Trigonal MgCdZnTeO6 from first principles

MgCdZnTeO6 was built from Mg2ZnWO6 (R3; itself a constructed crystal) by replacing 50% of the Mg by Cd in an ordered pattern, then replacing W by Te.

r2SCAN: meta-GGA DFT (our DFT code), gave the structure
HSE06: hybrid DFT (our DFT code), at the r2SCAN geometry
PBEsol: plane-wave DFT (our DFT code), relaxed for itself

Computing times, on virtual CPUs of a shared AMD EPYC server
Method | k-points | One run
r2SCAN (our DFT code) | 6×6×6 | 62 s on 1 CPU
PBEsol (our DFT code) | 6×6×6 | 42 s on 1 CPU
r2SCAN+D3(BJ)-ATM (our DFT code) | 6×6×6 | 46 s on 1 CPU
DD-RSH-CAM (VASP) | 3×3×3 | not given
HSE06 (our DFT code) | 3×3×3 | 47 s on 1 CPU
RPA@r2SCAN (VASP) | n/a | not given
HSE06+BSE (VASP) | 6×6×6 | not given
One run is the wall time to compute the 10-atom cell from scratch, at fixed geometry with those k-points, plus any analysis of its bands, orbitals and charges, which differs between methods. One run of DD-RSH-CAM (VASP) leaves out the run for its permittivity. Semilocal runs correct the energies, forces and stresses of HSE06 (our DFT code) for a coarse k-mesh, and a single run's time leaves them out. The time of a method with +BSE in its name includes its semilocal bands and screening, but not the run whose gap it borrows. The RPA's time for a cell covers about twenty starts of its program, on the primitive cell and several k-meshes, which count as one run.

Spin-orbit coupling is left out of the properties listed below, though the crystal holds Te. The HSE06 k-mesh is coarse, which can put its gap about 0.05 eV off.

The crystal is trigonal (R3). Its primitive cell in POSCAR format:
MgCdZnTeO6
1.0
2.6397 1.5241 4.6729
-2.6397 1.5241 4.6729
0 -3.0481 4.6729
O Cd Mg Zn Te
6 1 1 1 1
Direct
0.4212 0.83 0.0946
0.83 0.0946 0.4212
0.0946 0.4212 0.83
0.3404 0.9379 0.5385
0.9379 0.5385 0.3404
0.5385 0.3404 0.9379
0.976 0.976 0.976
0.7085 0.7085 0.7085
0.493 0.493 0.493
0.1984 0.1984 0.1984

At 0 K, r2SCAN finds no imaginary vibration at the zone centre. The RPA's numerical error is about 5 meV per atom in a crystal with a clear gap and 15 in one without, or at times three times that, so it doesn't resolve smaller differences. In RPA@r2SCAN (VASP), at the r2SCAN geometry, this crystal's formation energy from the elements is −1.754 eV/atom.

Property | Method and value
Band gap (eV) | r2SCAN gives 2.43, HSE06 gives 3.57, PBEsol gives 1.63
Formation energy (eV/atom) | r2SCAN gives −1.689, PBEsol gives −1.551
Volume per atom (Å³) | r2SCAN gives 11.28, PBEsol gives 11.31
Mean static permittivity | r2SCAN gives 12.1, PBEsol gives 13.0
Bulk modulus (GPa) | PBEsol gives 139

In r2SCAN the gap is nearly direct; the valence edge is mainly O p. The hybrid DD-RSH-CAM in the program VASP disagrees on the band gap, giving 5.15 eV. Excitons were added by the Bethe-Salpeter equation (HSE06+BSE, in VASP), on r2SCAN bands moved rigidly to the gap of HSE06. The equation's k-mesh and limited bands can put its refractive index 5% off, or 10% near the absorption edge. HSE06's gap is often 1 to 3 eV too narrow in a wide-gap crystal, and about 1 eV in a thin film, which puts the excitons too low by as much, and an index up to 15% too high. In HSE06+BSE, the mean refractive index at 589 nm is 2.01.